Relaxed structures from a DFT study of these cases:
- a single Al adatom on bare TiN(111), ending in Ti
- a 2-atom Al cluster on bare TiN(111), ending in Ti
- a 3-atom Al cluster on bare TiN(111), ending in Ti
- a 4-atom Al cluster on bare TiN(111), ending in Ti
- a 5-atom Al cluster on bare TiN(111), ending in Ti
- a 6-atom Al cluster on bare TiN(111), ending in Ti

They can include metastable forms and reference structures, such as a clean host or a free molecule. Learned potentials proposed many of the starting structures, and made any amorphous part.

A slab (Al2N36O12Ti48, net moment 3.7 μB), relaxed in PBEsol with the first 48 atoms held:
98
Lattice="10.3475 0 0 -5.1737 8.9612 0 0 0 26.7" pbc="T T F"
O 1.725 0 2
O 6.898 0 2
O -0.862 1.494 2
O 4.311 1.494 2
O 1.725 2.987 2
O 6.898 2.987 2
O -0.862 4.481 2
O 4.311 4.481 2
O -3.449 5.974 2
O 1.725 5.974 2
O -0.862 7.468 2
O 4.311 7.468 2
Ti 3.449 0 2.95
Ti 8.623 0 2.95
Ti 0.862 1.494 2.95
Ti 6.036 1.494 2.95
Ti -1.725 2.987 2.95
Ti 3.449 2.987 2.95
Ti 0.862 4.481 2.95
Ti 6.036 4.481 2.95
Ti -1.725 5.974 2.95
Ti 3.449 5.974 2.95
Ti -4.312 7.468 2.95
Ti 0.862 7.468 2.95
N 0 0 4.17
N 5.174 0 4.17
N 2.587 1.494 4.17
N 7.761 1.494 4.17
N 0 2.987 4.17
N 5.174 2.987 4.17
N -2.587 4.481 4.17
N 2.587 4.481 4.17
N 0 5.974 4.17
N 5.174 5.974 4.17
N -2.587 7.468 4.17
N 2.587 7.468 4.17
Ti 1.725 0 5.389
Ti 6.898 0 5.389
Ti -0.862 1.494 5.389
Ti 4.311 1.494 5.389
Ti 1.725 2.987 5.389
Ti 6.898 2.987 5.389
Ti -0.862 4.481 5.389
Ti 4.311 4.481 5.389
Ti -3.449 5.974 5.389
Ti 1.725 5.974 5.389
Ti -0.862 7.468 5.389
Ti 4.311 7.468 5.389
N 8.626 0.006 6.609
N 0.866 1.493 6.616
N 6.042 1.498 6.613
N -1.72 2.995 6.613
N 3.453 2.981 6.614
N 0.867 4.478 6.608
N 6.035 4.478 6.616
N -1.731 5.974 6.609
N 3.45 5.969 6.609
N 0.86 7.472 6.602
N 6.027 7.467 6.614
N -1.731 8.958 6.612
Ti 0.001 0.006 7.843
Ti 5.167 0.013 7.822
Ti 7.775 1.507 7.841
Ti 0.009 2.985 7.846
Ti 2.595 4.468 7.832
Ti 7.756 4.482 7.844
Ti -0.003 5.975 7.822
Ti 5.17 5.965 7.847
Ti -2.605 7.462 7.841
Ti 2.588 7.471 7.822
Ti 2.586 1.488 7.851
Ti 5.179 2.985 7.851
N 6.905 0.016 9.02
N 1.723 5.977 9.019
N -0.879 7.47 9.021
N -0.852 1.51 9.076
N 4.316 1.487 9.08
N 1.729 2.977 9.074
N 6.905 2.985 9.084
N -0.855 4.481 9.061
N 4.317 4.473 9.074
N 6.88 5.973 9.077
N 4.308 7.46 9.061
N -3.45 8.954 9.083
Ti 0.875 4.513 10.147
Ti -1.703 5.985 10.143
Ti 0.851 7.489 10.101
Ti 3.43 8.948 10.14
Ti 0.867 1.493 10.157
Ti 6.061 1.468 10.162
Ti -1.705 3.005 10.169
Ti 3.453 2.982 10.152
Ti 6.035 4.476 10.157
Ti 3.414 5.98 10.15
Ti 6.011 7.46 10.169
Ti -1.715 8.927 10.161
Al 0.068 6.155 12.229
Al 2.4 7.521 12.229

A slab (Al2N36O12Ti48, net moment 3.7 μB), relaxed in PBEsol with the first 48 atoms held:
98
Lattice="10.3475 0 0 -5.1737 8.9612 0 0 0 26.7" pbc="T T F"
O 1.725 0 2
O 6.898 0 2
O -0.862 1.494 2
O 4.311 1.494 2
O 1.725 2.987 2
O 6.898 2.987 2
O -0.862 4.481 2
O 4.311 4.481 2
O -3.449 5.974 2
O 1.725 5.974 2
O -0.862 7.468 2
O 4.311 7.468 2
Ti 3.449 0 2.95
Ti 8.623 0 2.95
Ti 0.862 1.494 2.95
Ti 6.036 1.494 2.95
Ti -1.725 2.987 2.95
Ti 3.449 2.987 2.95
Ti 0.862 4.481 2.95
Ti 6.036 4.481 2.95
Ti -1.725 5.974 2.95
Ti 3.449 5.974 2.95
Ti -4.312 7.468 2.95
Ti 0.862 7.468 2.95
N 0 0 4.17
N 5.174 0 4.17
N 2.587 1.494 4.17
N 7.761 1.494 4.17
N 0 2.987 4.17
N 5.174 2.987 4.17
N -2.587 4.481 4.17
N 2.587 4.481 4.17
N 0 5.974 4.17
N 5.174 5.974 4.17
N -2.587 7.468 4.17
N 2.587 7.468 4.17
Ti 1.725 0 5.389
Ti 6.898 0 5.389
Ti -0.862 1.494 5.389
Ti 4.311 1.494 5.389
Ti 1.725 2.987 5.389
Ti 6.898 2.987 5.389
Ti -0.862 4.481 5.389
Ti 4.311 4.481 5.389
Ti -3.449 5.974 5.389
Ti 1.725 5.974 5.389
Ti -0.862 7.468 5.389
Ti 4.311 7.468 5.389
N 3.458 0.001 6.609
N 0.859 1.501 6.609
N 6.043 1.485 6.614
N 3.452 2.992 6.6
N 8.62 2.981 6.616
N 0.852 4.483 6.614
N 6.044 4.478 6.608
N -1.725 5.972 6.617
N 3.442 5.98 6.608
N -4.31 7.471 6.603
N 0.859 7.462 6.616
N 3.447 8.96 6.617
Ti 0 0.016 7.827
Ti 2.584 1.489 7.823
Ti 5.196 2.979 7.823
Ti 2.569 4.495 7.823
Ti 5.169 5.967 7.822
Ti -2.573 7.476 7.827
Ti 7.76 1.484 7.861
Ti -0.005 2.989 7.852
Ti 7.761 4.474 7.852
Ti -0.008 5.969 7.861
Ti 2.581 7.464 7.852
Ti 0.004 8.958 7.852
N 1.74 0.028 9.044
N 4.314 4.485 8.996
N -3.446 5.967 9.035
N 4.303 7.467 9.036
N 4.329 1.471 9.06
N 9.485 1.49 9.082
N 1.696 2.991 9.06
N 6.902 2.982 9.081
N -0.869 4.482 9.091
N 1.718 5.975 9.082
N -0.866 7.466 9.082
N 1.729 8.955 9.091
Ti 3.452 2.993 10.035
Ti -4.309 7.472 10.058
Ti 3.443 0.003 10.159
Ti 0.868 1.489 10.159
Ti 6.035 1.504 10.174
Ti 8.622 2.979 10.164
Ti 0.872 4.485 10.173
Ti 6.008 4.495 10.17
Ti -1.76 5.979 10.178
Ti 3.476 5.958 10.17
Ti 0.856 7.463 10.164
Ti 3.471 8.933 10.178
Al 5.363 6.3 12.231
Al 4.079 4.075 12.25

A slab (Al2N36O12Ti48, net moment 5.7 μB), relaxed in r2SCAN+rVV10 with the first 48 atoms held:
98
Lattice="10.3475 0 0 -5.1737 8.9612 0 0 0 26.7" pbc="T T F"
O 1.725 0 2
O 6.898 0 2
O -0.862 1.494 2
O 4.311 1.494 2
O 1.725 2.987 2
O 6.898 2.987 2
O -0.862 4.481 2
O 4.311 4.481 2
O -3.449 5.974 2
O 1.725 5.974 2
O -0.862 7.468 2
O 4.311 7.468 2
Ti 3.449 0 2.95
Ti 8.623 0 2.95
Ti 0.862 1.494 2.95
Ti 6.036 1.494 2.95
Ti -1.725 2.987 2.95
Ti 3.449 2.987 2.95
Ti 0.862 4.481 2.95
Ti 6.036 4.481 2.95
Ti -1.725 5.974 2.95
Ti 3.449 5.974 2.95
Ti -4.312 7.468 2.95
Ti 0.862 7.468 2.95
N 0 0 4.17
N 5.174 0 4.17
N 2.587 1.494 4.17
N 7.761 1.494 4.17
N 0 2.987 4.17
N 5.174 2.987 4.17
N -2.587 4.481 4.17
N 2.587 4.481 4.17
N 0 5.974 4.17
N 5.174 5.974 4.17
N -2.587 7.468 4.17
N 2.587 7.468 4.17
Ti 1.725 0 5.389
Ti 6.898 0 5.389
Ti -0.862 1.494 5.389
Ti 4.311 1.494 5.389
Ti 1.725 2.987 5.389
Ti 6.898 2.987 5.389
Ti -0.862 4.481 5.389
Ti 4.311 4.481 5.389
Ti -3.449 5.974 5.389
Ti 1.725 5.974 5.389
Ti -0.862 7.468 5.389
Ti 4.311 7.468 5.389
N 3.456 0 6.624
N 0.859 1.5 6.624
N 6.042 1.487 6.628
N 3.451 2.991 6.616
N 8.621 2.983 6.633
N 0.854 4.482 6.628
N 6.043 4.477 6.622
N -1.725 5.973 6.632
N 3.442 5.979 6.622
N -4.31 7.47 6.62
N 0.859 7.464 6.633
N 3.448 8.96 6.632
Ti 5.193 2.978 7.847
Ti 2.569 4.492 7.847
Ti 5.169 5.967 7.849
Ti -0.002 0.014 7.852
Ti 5.176 0.002 7.878
Ti 2.584 1.488 7.852
Ti 7.759 1.486 7.886
Ti 0 2.99 7.878
Ti -2.587 4.479 7.877
Ti -0.006 5.969 7.886
Ti -2.574 7.473 7.851
Ti 2.585 7.467 7.877
N 4.312 4.482 9.024
N 1.737 0.022 9.06
N -0.862 1.492 9.097
N 4.331 1.472 9.086
N 1.696 2.993 9.086
N 6.9 2.985 9.092
N -0.867 4.482 9.111
N -3.444 5.968 9.065
N 1.722 5.975 9.093
N -0.864 7.467 9.097
N 4.304 7.469 9.065
N 1.728 8.958 9.111
Ti 3.45 2.989 10.09
Ti -4.31 7.47 10.117
Ti 3.436 0 10.223
Ti 0.868 1.482 10.223
Ti 6.04 1.508 10.237
Ti 8.614 2.981 10.226
Ti 0.872 4.491 10.237
Ti 6.008 4.492 10.225
Ti -1.756 5.982 10.244
Ti 3.473 5.955 10.225
Ti 0.861 7.457 10.226
Ti 3.472 8.939 10.244
Al 4.078 4.073 12.31
Al 5.36 6.294 12.293

A slab (Al2N36O12Ti48, net moment 4.8 μB), relaxed in RPBE with the first 48 atoms held:
98
Lattice="10.3475 0 0 -5.1737 8.9612 0 0 0 26.7" pbc="T T F"
O 1.725 0 2
O 6.898 0 2
O -0.862 1.494 2
O 4.311 1.494 2
O 1.725 2.987 2
O 6.898 2.987 2
O -0.862 4.481 2
O 4.311 4.481 2
O -3.449 5.974 2
O 1.725 5.974 2
O -0.862 7.468 2
O 4.311 7.468 2
Ti 3.449 0 2.95
Ti 8.623 0 2.95
Ti 0.862 1.494 2.95
Ti 6.036 1.494 2.95
Ti -1.725 2.987 2.95
Ti 3.449 2.987 2.95
Ti 0.862 4.481 2.95
Ti 6.036 4.481 2.95
Ti -1.725 5.974 2.95
Ti 3.449 5.974 2.95
Ti -4.312 7.468 2.95
Ti 0.862 7.468 2.95
N 0 0 4.17
N 5.174 0 4.17
N 2.587 1.494 4.17
N 7.761 1.494 4.17
N 0 2.987 4.17
N 5.174 2.987 4.17
N -2.587 4.481 4.17
N 2.587 4.481 4.17
N 0 5.974 4.17
N 5.174 5.974 4.17
N -2.587 7.468 4.17
N 2.587 7.468 4.17
Ti 1.725 0 5.389
Ti 6.898 0 5.389
Ti -0.862 1.494 5.389
Ti 4.311 1.494 5.389
Ti 1.725 2.987 5.389
Ti 6.898 2.987 5.389
Ti -0.862 4.481 5.389
Ti 4.311 4.481 5.389
Ti -3.449 5.974 5.389
Ti 1.725 5.974 5.389
Ti -0.862 7.468 5.389
Ti 4.311 7.468 5.389
N 3.452 2.992 6.65
N 3.456 0.001 6.657
N 0.859 1.5 6.657
N 6.042 1.488 6.662
N 8.62 2.982 6.666
N 0.854 4.483 6.662
N 6.043 4.478 6.656
N -1.725 5.973 6.666
N 3.443 5.979 6.656
N -4.31 7.47 6.652
N 0.859 7.463 6.666
N 3.448 8.96 6.666
Ti 0 0.014 7.905
Ti 5.176 0.001 7.932
Ti 2.585 1.49 7.904
Ti 7.76 1.486 7.94
Ti 0 2.99 7.932
Ti 5.194 2.978 7.902
Ti 2.569 4.493 7.902
Ti 7.76 4.476 7.931
Ti -0.007 5.97 7.94
Ti 5.17 5.968 7.903
Ti -2.575 7.475 7.905
Ti 2.583 7.465 7.931
N 1.738 0.024 9.141
N 4.313 4.483 9.104
N -3.445 5.969 9.141
N 4.305 7.469 9.141
N -0.861 1.491 9.181
N 4.328 1.473 9.163
N 1.698 2.991 9.163
N 6.901 2.983 9.177
N -0.868 4.481 9.191
N 1.72 5.975 9.177
N -0.865 7.468 9.181
N 1.728 8.957 9.191
Ti 3.452 2.992 10.188
Ti -4.309 7.473 10.212
Ti 3.438 0.003 10.315
Ti 0.87 1.485 10.315
Ti 6.036 1.506 10.328
Ti 8.619 2.981 10.315
Ti 0.873 4.487 10.328
Ti 6.011 4.494 10.321
Ti -1.758 5.979 10.335
Ti 3.473 5.959 10.322
Ti 0.858 7.461 10.316
Ti 3.47 8.935 10.335
Al 5.367 6.307 12.434
Al 4.071 4.06 12.454

A slab (Al3N36O12Ti48), relaxed in PBEsol with the first 48 atoms held:
99
Lattice="10.3475 0 0 -5.1737 8.9612 0 0 0 26.7" pbc="T T F"
O 1.725 0 2
O 6.898 0 2
O -0.862 1.494 2
O 4.311 1.494 2
O 1.725 2.987 2
O 6.898 2.987 2
O -0.862 4.481 2
O 4.311 4.481 2
O -3.449 5.974 2
O 1.725 5.974 2
O -0.862 7.468 2
O 4.311 7.468 2
Ti 3.449 0 2.95
Ti 8.623 0 2.95
Ti 0.862 1.494 2.95
Ti 6.036 1.494 2.95
Ti -1.725 2.987 2.95
Ti 3.449 2.987 2.95
Ti 0.862 4.481 2.95
Ti 6.036 4.481 2.95
Ti -1.725 5.974 2.95
Ti 3.449 5.974 2.95
Ti -4.312 7.468 2.95
Ti 0.862 7.468 2.95
N 0 0 4.17
N 5.174 0 4.17
N 2.587 1.494 4.17
N 7.761 1.494 4.17
N 0 2.987 4.17
N 5.174 2.987 4.17
N -2.587 4.481 4.17
N 2.587 4.481 4.17
N 0 5.974 4.17
N 5.174 5.974 4.17
N -2.587 7.468 4.17
N 2.587 7.468 4.17
Ti 1.725 0 5.389
Ti 6.898 0 5.389
Ti -0.862 1.494 5.389
Ti 4.311 1.494 5.389
Ti 1.725 2.987 5.389
Ti 6.898 2.987 5.389
Ti -0.862 4.481 5.389
Ti 4.311 4.481 5.389
Ti -3.449 5.974 5.389
Ti 1.725 5.974 5.389
Ti -0.862 7.468 5.389
Ti 4.311 7.468 5.389
N 8.625 0.004 6.609
N 0.868 1.49 6.606
N 6.03 1.496 6.611
N 3.449 2.989 6.609
N 8.617 2.99 6.606
N 0.867 4.489 6.607
N 6.03 4.482 6.611
N -1.723 5.975 6.609
N 3.453 5.983 6.61
N -4.306 7.464 6.611
N 0.867 7.475 6.61
N -1.721 8.957 6.611
Ti 2.594 1.483 7.834
Ti 7.75 1.496 7.832
Ti 0 2.987 7.815
Ti 5.168 2.988 7.848
Ti 2.594 4.494 7.833
Ti 7.748 4.482 7.833
Ti 0.008 5.987 7.833
Ti -2.583 7.463 7.847
Ti 2.591 7.474 7.847
Ti -5.166 8.953 7.832
Ti 5.175 0.002 7.854
Ti 5.174 5.977 7.854
N -0.857 1.503 9.01
N 1.722 2.99 9.01
N -0.859 4.48 9.01
N 6.895 0.008 9.077
N 4.313 1.489 9.078
N 6.873 2.991 9.065
N 4.312 4.491 9.077
N 1.74 6.001 9.065
N 6.894 5.974 9.078
N -0.854 7.473 9.077
N 4.32 7.468 9.077
N -3.433 8.941 9.065
Ti 8.642 0.034 10.129
Ti 0.868 1.495 10.118
Ti -1.726 2.993 10.118
Ti 3.423 2.992 10.132
Ti 0.867 4.49 10.116
Ti -1.707 5.955 10.132
Ti 3.456 0.004 10.161
Ti 6.038 1.496 10.161
Ti 6.036 4.488 10.161
Ti 3.453 5.98 10.16
Ti -4.311 7.471 10.161
Ti 0.865 7.475 10.161
Al -0.769 1.657 12.274
Al 1.539 2.995 12.274
Al -0.764 4.326 12.273

A slab (Al3N36O12Ti48, net moment 3 μB), relaxed in PBEsol with the first 48 atoms held:
99
Lattice="10.3475 0 0 -5.1737 8.9612 0 0 0 26.7" pbc="T T F"
O 1.725 0 2
O 6.898 0 2
O -0.862 1.494 2
O 4.311 1.494 2
O 1.725 2.987 2
O 6.898 2.987 2
O -0.862 4.481 2
O 4.311 4.481 2
O -3.449 5.974 2
O 1.725 5.974 2
O -0.862 7.468 2
O 4.311 7.468 2
Ti 3.449 0 2.95
Ti 8.623 0 2.95
Ti 0.862 1.494 2.95
Ti 6.036 1.494 2.95
Ti -1.725 2.987 2.95
Ti 3.449 2.987 2.95
Ti 0.862 4.481 2.95
Ti 6.036 4.481 2.95
Ti -1.725 5.974 2.95
Ti 3.449 5.974 2.95
Ti -4.312 7.468 2.95
Ti 0.862 7.468 2.95
N 0 0 4.17
N 5.174 0 4.17
N 2.587 1.494 4.17
N 7.761 1.494 4.17
N 0 2.987 4.17
N 5.174 2.987 4.17
N -2.587 4.481 4.17
N 2.587 4.481 4.17
N 0 5.974 4.17
N 5.174 5.974 4.17
N -2.587 7.468 4.17
N 2.587 7.468 4.17
Ti 1.725 0 5.389
Ti 6.898 0 5.389
Ti -0.862 1.494 5.389
Ti 4.311 1.494 5.389
Ti 1.725 2.987 5.389
Ti 6.898 2.987 5.389
Ti -0.862 4.481 5.389
Ti 4.311 4.481 5.389
Ti -3.449 5.974 5.389
Ti 1.725 5.974 5.389
Ti -0.862 7.468 5.389
Ti 4.311 7.468 5.389
N 3.445 0.003 6.613
N 8.623 0 6.608
N 0.866 1.5 6.612
N 6.036 1.489 6.612
N -1.72 2.985 6.613
N 3.453 2.989 6.613
N 0.862 4.485 6.613
N 6.04 4.474 6.611
N -1.728 5.972 6.612
N 3.449 5.974 6.608
N -4.312 7.468 6.607
N 0.855 7.468 6.611
Ti 0.004 0.008 7.828
Ti 2.589 1.504 7.846
Ti 7.76 1.494 7.84
Ti 0.008 2.994 7.845
Ti 5.181 2.979 7.843
Ti 2.586 4.478 7.839
Ti 7.763 4.47 7.843
Ti -0.011 5.977 7.844
Ti 5.178 5.967 7.827
Ti -2.586 7.468 7.84
Ti 2.578 7.468 7.827
Ti -0.011 8.958 7.843
N 4.321 4.466 9.048
N 1.707 5.975 9.048
N 6.906 5.959 9.049
N 4.311 7.468 9.027
N 1.708 8.96 9.049
N 1.732 0.015 9.051
N -0.853 1.508 9.05
N 4.311 1.494 9.078
N 1.735 3.005 9.082
N 6.909 2.969 9.079
N -0.862 4.481 9.078
N -0.884 7.468 9.079
Ti 8.617 0.009 10.129
Ti 0.858 1.486 10.142
Ti 6.032 4.488 10.138
Ti 3.444 5.965 10.127
Ti -4.301 7.467 10.13
Ti 0.87 7.468 10.138
Ti 3.431 0.011 10.162
Ti 6.036 1.473 10.162
Ti -1.706 2.978 10.162
Ti 3.469 2.999 10.164
Ti 0.863 4.503 10.164
Ti -1.743 5.964 10.162
Al 5.079 6.123 12.25
Al 2.767 7.461 12.25
Al 5.076 8.791 12.256

A slab (Al3N36O12Ti48, net moment 5.6 μB), relaxed in r2SCAN+rVV10 with the first 48 atoms held:
99
Lattice="10.3475 0 0 -5.1737 8.9612 0 0 0 26.7" pbc="T T F"
O 1.725 0 2
O 6.898 0 2
O -0.862 1.494 2
O 4.311 1.494 2
O 1.725 2.987 2
O 6.898 2.987 2
O -0.862 4.481 2
O 4.311 4.481 2
O -3.449 5.974 2
O 1.725 5.974 2
O -0.862 7.468 2
O 4.311 7.468 2
Ti 3.449 0 2.95
Ti 8.623 0 2.95
Ti 0.862 1.494 2.95
Ti 6.036 1.494 2.95
Ti -1.725 2.987 2.95
Ti 3.449 2.987 2.95
Ti 0.862 4.481 2.95
Ti 6.036 4.481 2.95
Ti -1.725 5.974 2.95
Ti 3.449 5.974 2.95
Ti -4.312 7.468 2.95
Ti 0.862 7.468 2.95
N 0 0 4.17
N 5.174 0 4.17
N 2.587 1.494 4.17
N 7.761 1.494 4.17
N 0 2.987 4.17
N 5.174 2.987 4.17
N -2.587 4.481 4.17
N 2.587 4.481 4.17
N 0 5.974 4.17
N 5.174 5.974 4.17
N -2.587 7.468 4.17
N 2.587 7.468 4.17
Ti 1.725 0 5.389
Ti 6.898 0 5.389
Ti -0.862 1.494 5.389
Ti 4.311 1.494 5.389
Ti 1.725 2.987 5.389
Ti 6.898 2.987 5.389
Ti -0.862 4.481 5.389
Ti 4.311 4.481 5.389
Ti -3.449 5.974 5.389
Ti 1.725 5.974 5.389
Ti -0.862 7.468 5.389
Ti 4.311 7.468 5.389
N 3.447 0.002 6.629
N 8.623 0 6.623
N 0.865 1.498 6.627
N 6.035 1.49 6.629
N -1.722 2.986 6.629
N 3.453 2.988 6.629
N 0.862 4.484 6.629
N 6.039 4.476 6.628
N -1.727 5.972 6.629
N 3.449 5.975 6.623
N -4.311 7.468 6.623
N 0.857 7.468 6.627
Ti 0.004 0.007 7.851
Ti 2.588 1.5 7.869
Ti 7.759 1.496 7.867
Ti 0.005 2.991 7.869
Ti 5.179 2.984 7.87
Ti 2.587 4.48 7.867
Ti 7.761 4.474 7.87
Ti -0.006 5.977 7.87
Ti 5.178 5.967 7.852
Ti -2.585 7.467 7.867
Ti 2.579 7.468 7.852
Ti -0.005 8.958 7.87
N 1.732 0.015 9.073
N -0.853 1.508 9.074
N 4.312 1.493 9.095
N 1.732 3 9.093
N 6.905 2.974 9.096
N -0.863 4.481 9.095
N 4.32 4.467 9.076
N 1.709 5.976 9.076
N 6.905 5.96 9.075
N -0.877 7.468 9.096
N 4.311 7.468 9.052
N 1.708 8.96 9.075
Ti 3.436 0.006 10.228
Ti 8.616 0.015 10.186
Ti 0.858 1.486 10.195
Ti 6.037 1.479 10.229
Ti -1.713 2.979 10.228
Ti 3.46 2.993 10.226
Ti 0.863 4.494 10.226
Ti 6.031 4.49 10.197
Ti -1.738 5.967 10.229
Ti 3.442 5.961 10.189
Ti -4.295 7.469 10.185
Ti 0.872 7.468 10.198
Al 5.082 6.153 12.32
Al 2.785 7.476 12.319
Al 5.08 8.799 12.314

A slab (Al3N36O12Ti48, net moment 4.4 μB), relaxed in RPBE with the first 48 atoms held:
99
Lattice="10.3475 0 0 -5.1737 8.9612 0 0 0 26.7" pbc="T T F"
O 1.725 0 2
O 6.898 0 2
O -0.862 1.494 2
O 4.311 1.494 2
O 1.725 2.987 2
O 6.898 2.987 2
O -0.862 4.481 2
O 4.311 4.481 2
O -3.449 5.974 2
O 1.725 5.974 2
O -0.862 7.468 2
O 4.311 7.468 2
Ti 3.449 0 2.95
Ti 8.623 0 2.95
Ti 0.862 1.494 2.95
Ti 6.036 1.494 2.95
Ti -1.725 2.987 2.95
Ti 3.449 2.987 2.95
Ti 0.862 4.481 2.95
Ti 6.036 4.481 2.95
Ti -1.725 5.974 2.95
Ti 3.449 5.974 2.95
Ti -4.312 7.468 2.95
Ti 0.862 7.468 2.95
N 0 0 4.17
N 5.174 0 4.17
N 2.587 1.494 4.17
N 7.761 1.494 4.17
N 0 2.987 4.17
N 5.174 2.987 4.17
N -2.587 4.481 4.17
N 2.587 4.481 4.17
N 0 5.974 4.17
N 5.174 5.974 4.17
N -2.587 7.468 4.17
N 2.587 7.468 4.17
Ti 1.725 0 5.389
Ti 6.898 0 5.389
Ti -0.862 1.494 5.389
Ti 4.311 1.494 5.389
Ti 1.725 2.987 5.389
Ti 6.898 2.987 5.389
Ti -0.862 4.481 5.389
Ti 4.311 4.481 5.389
Ti -3.449 5.974 5.389
Ti 1.725 5.974 5.389
Ti -0.862 7.468 5.389
Ti 4.311 7.468 5.389
N 3.447 0.003 6.662
N 8.623 -0.001 6.657
N 0.865 1.498 6.66
N 6.035 1.49 6.662
N -1.721 2.986 6.662
N 3.453 2.989 6.662
N 0.862 4.484 6.662
N 6.038 4.476 6.66
N -1.727 5.972 6.662
N 3.45 5.975 6.657
N -4.312 7.468 6.657
N 0.857 7.468 6.66
Ti 0.004 0.008 7.908
Ti 2.588 1.501 7.923
Ti 7.76 1.495 7.921
Ti 0.006 2.992 7.924
Ti 5.18 2.983 7.924
Ti 2.586 4.48 7.921
Ti 7.761 4.473 7.924
Ti -0.007 5.977 7.924
Ti 5.178 5.967 7.908
Ti -2.585 7.468 7.921
Ti 2.578 7.468 7.909
Ti -0.007 8.958 7.924
N 4.311 7.468 9.136
N 1.732 0.014 9.153
N 6.883 0 9.154
N -0.855 1.507 9.153
N 4.311 1.493 9.177
N 1.733 3.002 9.176
N 6.907 2.972 9.178
N -0.862 4.481 9.177
N 4.319 4.468 9.154
N -3.442 5.961 9.154
N 1.71 5.975 9.154
N -0.879 7.468 9.178
Ti 3.433 0.008 10.318
Ti 8.616 0.013 10.285
Ti 0.859 1.488 10.291
Ti 6.037 1.476 10.318
Ti -1.71 2.977 10.317
Ti 3.463 2.996 10.317
Ti 0.864 4.498 10.317
Ti 6.032 4.487 10.293
Ti -1.741 5.966 10.318
Ti 3.442 5.962 10.285
Ti -4.296 7.469 10.282
Ti 0.87 7.468 10.293
Al 5.09 6.131 12.46
Al 2.763 7.471 12.464
Al 5.089 8.81 12.461

A slab (Al4N36O12Ti48), relaxed in PBEsol with the first 48 atoms held:
100
Lattice="10.3475 0 0 -5.1737 8.9612 0 0 0 26.7" pbc="T T F"
O 1.725 0 2
O 6.898 0 2
O -0.862 1.494 2
O 4.311 1.494 2
O 1.725 2.987 2
O 6.898 2.987 2
O -0.862 4.481 2
O 4.311 4.481 2
O -3.449 5.974 2
O 1.725 5.974 2
O -0.862 7.468 2
O 4.311 7.468 2
Ti 3.449 0 2.95
Ti 8.623 0 2.95
Ti 0.862 1.494 2.95
Ti 6.036 1.494 2.95
Ti -1.725 2.987 2.95
Ti 3.449 2.987 2.95
Ti 0.862 4.481 2.95
Ti 6.036 4.481 2.95
Ti -1.725 5.974 2.95
Ti 3.449 5.974 2.95
Ti -4.312 7.468 2.95
Ti 0.862 7.468 2.95
N 0 0 4.17
N 5.174 0 4.17
N 2.587 1.494 4.17
N 7.761 1.494 4.17
N 0 2.987 4.17
N 5.174 2.987 4.17
N -2.587 4.481 4.17
N 2.587 4.481 4.17
N 0 5.974 4.17
N 5.174 5.974 4.17
N -2.587 7.468 4.17
N 2.587 7.468 4.17
Ti 1.725 0 5.389
Ti 6.898 0 5.389
Ti -0.862 1.494 5.389
Ti 4.311 1.494 5.389
Ti 1.725 2.987 5.389
Ti 6.898 2.987 5.389
Ti -0.862 4.481 5.389
Ti 4.311 4.481 5.389
Ti -3.449 5.974 5.389
Ti 1.725 5.974 5.389
Ti -0.862 7.468 5.389
Ti 4.311 7.468 5.389
N 3.444 0.003 6.607
N 0.851 1.495 6.613
N 6.033 1.495 6.599
N -1.724 2.994 6.611
N 3.443 2.989 6.608
N 0.864 4.477 6.616
N 6.044 4.491 6.611
N -1.716 5.981 6.612
N 3.457 5.971 6.613
N -4.31 7.475 6.614
N 0.87 7.462 6.611
N 3.45 8.958 6.612
Ti 10.336 0 7.85
Ti 2.575 1.495 7.834
Ti 7.758 1.494 7.823
Ti -0.012 2.988 7.849
Ti 5.168 3.004 7.804
Ti -2.576 4.495 7.843
Ti 2.586 4.484 7.846
Ti 0.014 5.966 7.849
Ti 5.187 5.985 7.85
Ti -2.587 7.467 7.844
Ti 2.599 7.455 7.845
Ti -0.007 8.946 7.804
N 4.283 1.496 9.005
N 6.904 3.005 9.026
N 1.73 8.947 9.028
N 1.708 0.005 9.058
N 9.468 1.494 9.08
N 1.706 2.987 9.059
N -0.849 4.493 9.083
N 4.328 4.5 9.057
N -3.434 5.992 9.088
N 1.739 5.96 9.087
N -0.847 7.454 9.055
N 4.323 7.462 9.084
Ti 6.014 1.498 10.046
Ti 3.456 3 10.141
Ti 6.05 4.466 10.147
Ti 0.872 7.49 10.145
Ti -1.718 8.956 10.141
Ti 8.597 0.014 10.166
Ti 0.874 1.497 10.167
Ti 8.599 2.985 10.157
Ti 0.875 4.467 10.167
Ti -1.697 5.983 10.162
Ti 3.475 5.976 10.165
Ti -4.3 7.491 10.166
Al 7.5 1.54 12.243
Al 5.117 0.14 12.277
Al 2.797 1.499 12.254
Al 5.112 2.888 12.281
